Relaxed structures from a DFT study of SiH4 adsorbed on Rh(111) precovered with 6.0 Cl per nm²

They can include metastable forms and reference structures, such as a clean host or a free molecule. Learned potentials proposed many of the starting structures, and made any amorphous part.

A slab (Cl6H4Rh64Si), relaxed in rev-vdW-DF2 with the first 32 atoms held:
75
Lattice="10.7803 0 0 -5.3901 9.336 0 0 0 25" pbc="T T F"
Rh 0 1.556 6
Rh 2.695 1.556 6
Rh 5.39 1.556 6
Rh 8.085 1.556 6
Rh -1.347 3.89 6
Rh 1.347 3.89 6
Rh 4.043 3.89 6
Rh 6.738 3.89 6
Rh -2.695 6.224 6
Rh 0 6.224 6
Rh 2.695 6.224 6
Rh 5.39 6.224 6
Rh -4.043 8.558 6
Rh -1.348 8.558 6
Rh 1.348 8.558 6
Rh 4.043 8.558 6
Rh 1.347 0.778 8.2
Rh 4.043 0.778 8.2
Rh 6.738 0.778 8.2
Rh 9.433 0.778 8.2
Rh 0 3.112 8.2
Rh 2.695 3.112 8.2
Rh 5.39 3.112 8.2
Rh 8.085 3.112 8.2
Rh -1.347 5.446 8.2
Rh 1.347 5.446 8.2
Rh 4.043 5.446 8.2
Rh 6.738 5.446 8.2
Rh -2.695 7.78 8.2
Rh 0 7.78 8.2
Rh 2.695 7.78 8.2
Rh 5.39 7.78 8.2
Rh 5.378 4.678 10.344
Rh 0 0.008 10.398
Rh 2.681 -0.001 10.37
Rh 5.392 0.003 10.355
Rh 8.084 0.013 10.385
Rh 1.353 2.326 10.371
Rh 4.038 2.342 10.363
Rh 6.728 2.328 10.393
Rh 9.429 2.336 10.4
Rh 0.001 4.67 10.37
Rh 2.682 4.653 10.384
Rh 8.081 4.664 10.361
Rh -1.351 7.023 10.373
Rh 1.339 6.994 10.392
Rh 4.039 7.01 10.375
Rh 6.726 7.008 10.395
Rh 2.693 1.564 12.52
Rh 5.401 1.566 12.529
Rh -1.381 3.884 12.524
Rh 4.043 3.915 12.548
Rh 6.713 3.888 12.544
Rh -2.716 6.249 12.521
Rh -1.349 8.563 12.535
Rh 0.015 1.568 12.554
Rh 8.07 1.593 12.585
Rh 1.37 3.853 12.599
Rh -0.022 6.245 12.581
Rh 2.698 6.217 12.593
Rh 5.398 6.217 12.553
Rh -4.056 8.54 12.591
Rh 1.315 8.579 12.618
Rh 4.078 8.604 12.615
H 1.45 5.434 13.542
H 1.156 8.671 14.249
H 4.177 8.898 14.218
Si 2.732 7.763 14.296
Cl 4.072 0.835 14.401
Cl -1.441 5.484 14.416
Cl 5.347 4.637 14.454
Cl 0.73 2.629 14.566
Cl 7.895 1.925 14.861
Cl -4.021 8.172 14.861
H 2.737 7.647 15.781

A slab (Cl6H4Rh64Si), relaxed in rev-vdW-DF2 with the first 32 atoms held:
75
Lattice="10.7803 0 0 -5.3901 9.336 0 0 0 25" pbc="T T F"
Rh 0 1.556 6
Rh 2.695 1.556 6
Rh 5.39 1.556 6
Rh 8.085 1.556 6
Rh -1.347 3.89 6
Rh 1.347 3.89 6
Rh 4.043 3.89 6
Rh 6.738 3.89 6
Rh -2.695 6.224 6
Rh 0 6.224 6
Rh 2.695 6.224 6
Rh 5.39 6.224 6
Rh -4.043 8.558 6
Rh -1.348 8.558 6
Rh 1.348 8.558 6
Rh 4.043 8.558 6
Rh 1.347 0.778 8.2
Rh 4.043 0.778 8.2
Rh 6.738 0.778 8.2
Rh 9.433 0.778 8.2
Rh 0 3.112 8.2
Rh 2.695 3.112 8.2
Rh 5.39 3.112 8.2
Rh 8.085 3.112 8.2
Rh -1.347 5.446 8.2
Rh 1.347 5.446 8.2
Rh 4.043 5.446 8.2
Rh 6.738 5.446 8.2
Rh -2.695 7.78 8.2
Rh 0 7.78 8.2
Rh 2.695 7.78 8.2
Rh 5.39 7.78 8.2
Rh 0.004 0.016 10.392
Rh 2.694 0.005 10.409
Rh 5.379 0.001 10.365
Rh 1.356 2.332 10.365
Rh 4.051 2.33 10.375
Rh 9.425 2.326 10.371
Rh 6.73 2.351 10.37
Rh -2.696 4.675 10.363
Rh 0.006 4.687 10.374
Rh 2.69 4.68 10.412
Rh 5.372 4.653 10.375
Rh -4.048 7.012 10.371
Rh -1.371 7.01 10.374
Rh 1.353 7.021 10.399
Rh 4.042 7.002 10.373
Rh 2.69 9.332 10.357
Rh 0 1.568 12.538
Rh 5.397 1.575 12.523
Rh 8.088 1.575 12.526
Rh -1.36 3.896 12.513
Rh 1.338 3.93 12.528
Rh 5.373 6.228 12.545
Rh 1.363 8.565 12.528
Rh 2.73 1.551 12.554
Rh 4.032 3.869 12.624
Rh 6.76 3.909 12.558
Rh -2.698 6.196 12.554
Rh -0.016 6.248 12.56
Rh 2.666 6.239 12.612
Rh -1.375 8.544 12.564
Rh 4.02 8.609 12.613
Rh -4.012 8.596 12.682
H 4.827 5.067 13.656
H 3.975 8.88 14.235
Si 5.345 7.689 14.303
H -3.825 8.863 14.26
Cl 6.786 0.906 14.424
Cl 0.003 3.096 14.414
Cl -0.682 7.426 14.544
Cl 3.435 2.593 14.579
Cl 7.601 4.874 14.587
Cl 2.58 6.281 14.929
H 5.391 7.585 15.785

A slab (Cl6H4Rh64Si), relaxed in rev-vdW-DF2 with the first 32 atoms held:
75
Lattice="10.7803 0 0 -5.3901 9.336 0 0 0 25" pbc="T T F"
Rh 0 1.556 6
Rh 2.695 1.556 6
Rh 5.39 1.556 6
Rh 8.085 1.556 6
Rh -1.347 3.89 6
Rh 1.347 3.89 6
Rh 4.043 3.89 6
Rh 6.738 3.89 6
Rh -2.695 6.224 6
Rh 0 6.224 6
Rh 2.695 6.224 6
Rh 5.39 6.224 6
Rh -4.043 8.558 6
Rh -1.348 8.558 6
Rh 1.348 8.558 6
Rh 4.043 8.558 6
Rh 1.347 0.778 8.2
Rh 4.043 0.778 8.2
Rh 6.738 0.778 8.2
Rh 9.433 0.778 8.2
Rh 0 3.112 8.2
Rh 2.695 3.112 8.2
Rh 5.39 3.112 8.2
Rh 8.085 3.112 8.2
Rh -1.347 5.446 8.2
Rh 1.347 5.446 8.2
Rh 4.043 5.446 8.2
Rh 6.738 5.446 8.2
Rh -2.695 7.78 8.2
Rh 0 7.78 8.2
Rh 2.695 7.78 8.2
Rh 5.39 7.78 8.2
Rh 0.025 0 10.377
Rh 5.376 0.018 10.372
Rh -1.334 2.349 10.373
Rh 1.33 2.327 10.395
Rh 4.028 2.349 10.389
Rh 6.742 2.328 10.367
Rh -0.004 4.681 10.388
Rh 2.692 4.654 10.372
Rh 5.387 4.668 10.361
Rh 8.073 4.666 10.383
Rh -4.038 6.994 10.409
Rh -1.356 7.005 10.368
Rh 1.351 6.988 10.37
Rh 4.046 7.018 10.37
Rh -2.688 9.329 10.4
Rh 2.687 9.332 10.362
Rh 8.083 1.549 12.51
Rh 0.009 1.567 12.541
Rh 4.022 3.894 12.524
Rh 6.732 3.86 12.543
Rh 0.021 6.225 12.529
Rh 2.693 6.244 12.535
Rh 5.401 6.247 12.539
Rh -1.348 8.575 12.546
Rh 1.362 8.567 12.521
Rh 4.039 8.554 12.523
Rh 5.407 1.565 12.551
Rh -1.356 3.889 12.557
Rh -2.724 6.191 12.577
Rh -4.019 8.537 12.579
Rh 2.718 1.533 12.671
Rh 1.33 3.92 12.68
H 3.066 1.108 14.18
H 1.096 4.377 14.207
Cl 9.31 0.716 14.409
Cl 4.035 5.7 14.432
Cl 0.077 7.896 14.424
Cl 5.979 2.712 14.55
Si 1.95 2.668 14.578
Cl -1.931 5.008 14.555
Cl -3.91 8.136 14.838
H 0.887 2.048 15.419
H 2.952 3.242 15.525

A slab (Cl6H4Rh64Si), relaxed in rev-vdW-DF2 with the first 32 atoms held:
75
Lattice="10.7803 0 0 -5.3901 9.336 0 0 0 25" pbc="T T F"
Rh 0 1.556 6
Rh 2.695 1.556 6
Rh 5.39 1.556 6
Rh 8.085 1.556 6
Rh -1.347 3.89 6
Rh 1.347 3.89 6
Rh 4.043 3.89 6
Rh 6.738 3.89 6
Rh -2.695 6.224 6
Rh 0 6.224 6
Rh 2.695 6.224 6
Rh 5.39 6.224 6
Rh -4.043 8.558 6
Rh -1.348 8.558 6
Rh 1.348 8.558 6
Rh 4.043 8.558 6
Rh 1.347 0.778 8.2
Rh 4.043 0.778 8.2
Rh 6.738 0.778 8.2
Rh 9.433 0.778 8.2
Rh 0 3.112 8.2
Rh 2.695 3.112 8.2
Rh 5.39 3.112 8.2
Rh 8.085 3.112 8.2
Rh -1.347 5.446 8.2
Rh 1.347 5.446 8.2
Rh 4.043 5.446 8.2
Rh 6.738 5.446 8.2
Rh -2.695 7.78 8.2
Rh 0 7.78 8.2
Rh 2.695 7.78 8.2
Rh 5.39 7.78 8.2
Rh 0.003 0.01 10.388
Rh 2.709 0.013 10.396
Rh 1.352 2.328 10.367
Rh 4.051 2.332 10.376
Rh 6.73 2.345 10.368
Rh 9.423 2.323 10.375
Rh 0.002 4.679 10.375
Rh 2.686 4.676 10.403
Rh 5.377 4.667 10.386
Rh 8.084 4.668 10.362
Rh -1.373 7.005 10.372
Rh 1.349 7.018 10.394
Rh 4.032 6.999 10.376
Rh 6.729 7.008 10.372
Rh -0.01 9.334 10.366
Rh 2.689 9.33 10.357
Rh -0.009 1.552 12.544
Rh 5.393 1.573 12.523
Rh 8.088 1.561 12.528
Rh -1.366 3.886 12.519
Rh 1.34 3.913 12.525
Rh -0.022 6.235 12.549
Rh 1.353 8.556 12.526
Rh 2.724 1.559 12.609
Rh 4.038 3.873 12.556
Rh 6.74 3.903 12.554
Rh -2.71 6.183 12.551
Rh 2.662 6.217 12.606
Rh 5.352 6.184 12.596
Rh -1.367 8.523 12.604
Rh -4.05 8.563 12.599
Rh 4.011 8.585 12.615
H -2.801 9.315 13.577
H 5.133 5.96 14.194
H 3.83 8.687 14.239
Si 5.413 7.78 14.3
Cl 6.783 0.888 14.422
Cl 0.031 3.057 14.42
Cl 3.525 2.723 14.575
Cl 7.648 4.785 14.575
Cl -0.654 7.352 14.561
Cl 2.518 6.159 14.914
H 5.497 7.794 15.787

A slab (Cl6H4Rh64Si), relaxed in rev-vdW-DF2 with the first 32 atoms held:
75
Lattice="10.7803 0 0 -5.3901 9.336 0 0 0 25" pbc="T T F"
Rh 0 1.556 6
Rh 2.695 1.556 6
Rh 5.39 1.556 6
Rh 8.085 1.556 6
Rh -1.347 3.89 6
Rh 1.347 3.89 6
Rh 4.043 3.89 6
Rh 6.738 3.89 6
Rh -2.695 6.224 6
Rh 0 6.224 6
Rh 2.695 6.224 6
Rh 5.39 6.224 6
Rh -4.043 8.558 6
Rh -1.348 8.558 6
Rh 1.348 8.558 6
Rh 4.043 8.558 6
Rh 1.347 0.778 8.2
Rh 4.043 0.778 8.2
Rh 6.738 0.778 8.2
Rh 9.433 0.778 8.2
Rh 0 3.112 8.2
Rh 2.695 3.112 8.2
Rh 5.39 3.112 8.2
Rh 8.085 3.112 8.2
Rh -1.347 5.446 8.2
Rh 1.347 5.446 8.2
Rh 4.043 5.446 8.2
Rh 6.738 5.446 8.2
Rh -2.695 7.78 8.2
Rh 0 7.78 8.2
Rh 2.695 7.78 8.2
Rh 5.39 7.78 8.2
Rh 2.694 0.02 10.373
Rh 8.082 0.016 10.379
Rh 10.768 0.004 10.415
Rh -1.348 2.34 10.407
Rh 1.335 2.328 10.373
Rh 4.041 2.331 10.358
Rh 6.733 2.351 10.388
Rh 0.004 4.656 10.373
Rh 2.69 4.677 10.365
Rh 5.374 4.652 10.367
Rh 8.086 4.658 10.364
Rh -4.044 7.01 10.357
Rh -1.361 7.002 10.384
Rh 1.33 7.004 10.375
Rh 4.048 7.005 10.368
Rh 0.012 9.328 10.408
Rh 2.692 1.557 12.525
Rh 1.342 3.896 12.52
Rh 4.043 3.901 12.53
Rh 6.719 3.879 12.537
Rh -2.706 6.225 12.504
Rh 2.696 6.208 12.515
Rh 5.373 6.224 12.519
Rh -0.02 1.533 12.61
Rh -1.325 3.891 12.56
Rh -0.004 6.213 12.558
Rh 1.321 8.537 12.551
Rh 4.072 8.546 12.552
Rh -4.036 8.577 12.563
Rh -1.347 8.558 12.562
Rh 5.367 1.533 12.656
Rh 8.098 1.563 12.653
H 4.87 1.493 14.189
H 8.497 1.624 14.226
Cl 2.724 3.277 14.421
Cl 6.57 5.459 14.413
Cl 2.761 7.635 14.415
Cl -0.68 5.11 14.549
Cl -2.63 8.568 14.544
Si 6.708 1.61 14.588
Cl -0.005 1.362 14.913
H 6.695 0.441 15.515
H 6.666 2.818 15.458

A slab (Cl6H4Rh64Si), relaxed in rev-vdW-DF2 with the first 32 atoms held:
75
Lattice="10.7803 0 0 -5.3901 9.336 0 0 0 25" pbc="T T F"
Rh 0 1.556 6
Rh 2.695 1.556 6
Rh 5.39 1.556 6
Rh 8.085 1.556 6
Rh -1.347 3.89 6
Rh 1.347 3.89 6
Rh 4.043 3.89 6
Rh 6.738 3.89 6
Rh -2.695 6.224 6
Rh 0 6.224 6
Rh 2.695 6.224 6
Rh 5.39 6.224 6
Rh -4.043 8.558 6
Rh -1.348 8.558 6
Rh 1.348 8.558 6
Rh 4.043 8.558 6
Rh 1.347 0.778 8.2
Rh 4.043 0.778 8.2
Rh 6.738 0.778 8.2
Rh 9.433 0.778 8.2
Rh 0 3.112 8.2
Rh 2.695 3.112 8.2
Rh 5.39 3.112 8.2
Rh 8.085 3.112 8.2
Rh -1.347 5.446 8.2
Rh 1.347 5.446 8.2
Rh 4.043 5.446 8.2
Rh 6.738 5.446 8.2
Rh -2.695 7.78 8.2
Rh 0 7.78 8.2
Rh 2.695 7.78 8.2
Rh 5.39 7.78 8.2
Rh 1.342 7.003 10.345
Rh 6.733 7.003 10.346
Rh 0.002 0.011 10.387
Rh 5.392 0.011 10.386
Rh 1.353 2.329 10.375
Rh 4.037 2.337 10.361
Rh 6.744 2.328 10.374
Rh 9.428 2.337 10.361
Rh -2.687 4.661 10.406
Rh -0.002 4.679 10.365
Rh 2.703 4.66 10.408
Rh 5.388 4.679 10.365
Rh -1.352 7.006 10.402
Rh 4.039 7.005 10.403
Rh -2.701 9.333 10.362
Rh 2.69 9.332 10.362
Rh 0.022 1.549 12.524
Rh 5.413 1.549 12.523
Rh 1.384 3.887 12.535
Rh 6.775 3.887 12.532
Rh -0.017 6.239 12.549
Rh -4.064 8.545 12.538
Rh 1.327 8.546 12.536
Rh 2.687 1.539 12.56
Rh 8.077 1.536 12.559
Rh -1.361 3.913 12.554
Rh 4.03 3.914 12.556
Rh -2.698 6.215 12.565
Rh 2.691 6.215 12.566
Rh 5.373 6.239 12.552
Rh -1.362 8.561 12.556
Rh 4.029 8.559 12.558
Cl 0.036 3.21 14.405
Cl 5.45 3.201 14.406
Cl 3.403 0.406 14.541
Cl 8.79 0.396 14.542
Cl 1.302 6.887 14.455
Cl 6.722 6.872 14.454
H 2.643 4.061 15.975
H 4.108 6.003 16.005
Si 3.381 5.015 16.852
H 4.358 4.263 17.688
H 2.414 5.73 17.732

A slab (Cl6H4Rh64Si), relaxed in rev-vdW-DF2 with the first 32 atoms held:
75
Lattice="10.7803 0 0 -5.3901 9.336 0 0 0 25" pbc="T T F"
Rh 0 1.556 6
Rh 2.695 1.556 6
Rh 5.39 1.556 6
Rh 8.085 1.556 6
Rh -1.347 3.89 6
Rh 1.347 3.89 6
Rh 4.043 3.89 6
Rh 6.738 3.89 6
Rh -2.695 6.224 6
Rh 0 6.224 6
Rh 2.695 6.224 6
Rh 5.39 6.224 6
Rh -4.043 8.558 6
Rh -1.348 8.558 6
Rh 1.348 8.558 6
Rh 4.043 8.558 6
Rh 1.347 0.778 8.2
Rh 4.043 0.778 8.2
Rh 6.738 0.778 8.2
Rh 9.433 0.778 8.2
Rh 0 3.112 8.2
Rh 2.695 3.112 8.2
Rh 5.39 3.112 8.2
Rh 8.085 3.112 8.2
Rh -1.347 5.446 8.2
Rh 1.347 5.446 8.2
Rh 4.043 5.446 8.2
Rh 6.738 5.446 8.2
Rh -2.695 7.78 8.2
Rh 0 7.78 8.2
Rh 2.695 7.78 8.2
Rh 5.39 7.78 8.2
Rh 0.001 0.004 10.389
Rh 5.391 0.004 10.389
Rh 1.349 2.334 10.366
Rh 4.035 2.336 10.359
Rh 6.739 2.334 10.366
Rh 9.425 2.336 10.359
Rh -0.006 4.679 10.366
Rh 2.699 4.658 10.407
Rh 5.384 4.679 10.365
Rh 8.088 4.658 10.407
Rh -1.351 7.001 10.413
Rh 1.343 7.003 10.358
Rh 4.039 7.001 10.413
Rh 6.733 7.003 10.358
Rh -2.698 9.333 10.351
Rh 2.692 9.332 10.351
Rh 0.011 1.542 12.519
Rh 2.686 1.543 12.546
Rh 5.401 1.541 12.519
Rh 8.076 1.542 12.546
Rh 1.372 3.878 12.531
Rh 6.762 3.877 12.531
Rh -4.052 8.563 12.527
Rh 1.337 8.562 12.528
Rh -1.368 3.902 12.555
Rh 4.022 3.903 12.555
Rh -2.694 6.219 12.573
Rh -0.01 6.25 12.565
Rh 2.697 6.219 12.573
Rh 5.381 6.25 12.566
Rh -1.353 8.563 12.567
Rh 4.038 8.562 12.567
Cl -0.004 3.104 14.396
Cl 5.383 3.103 14.396
Cl 3.082 0.244 14.515
Cl 8.483 0.25 14.517
Cl 1.34 6.475 14.528
Cl 6.729 6.464 14.53
H 2.748 4.295 16.779
H 3.604 2.086 17.319
Si 3.321 3.445 17.863
H 4.586 4.057 18.359
H 2.344 3.339 18.982
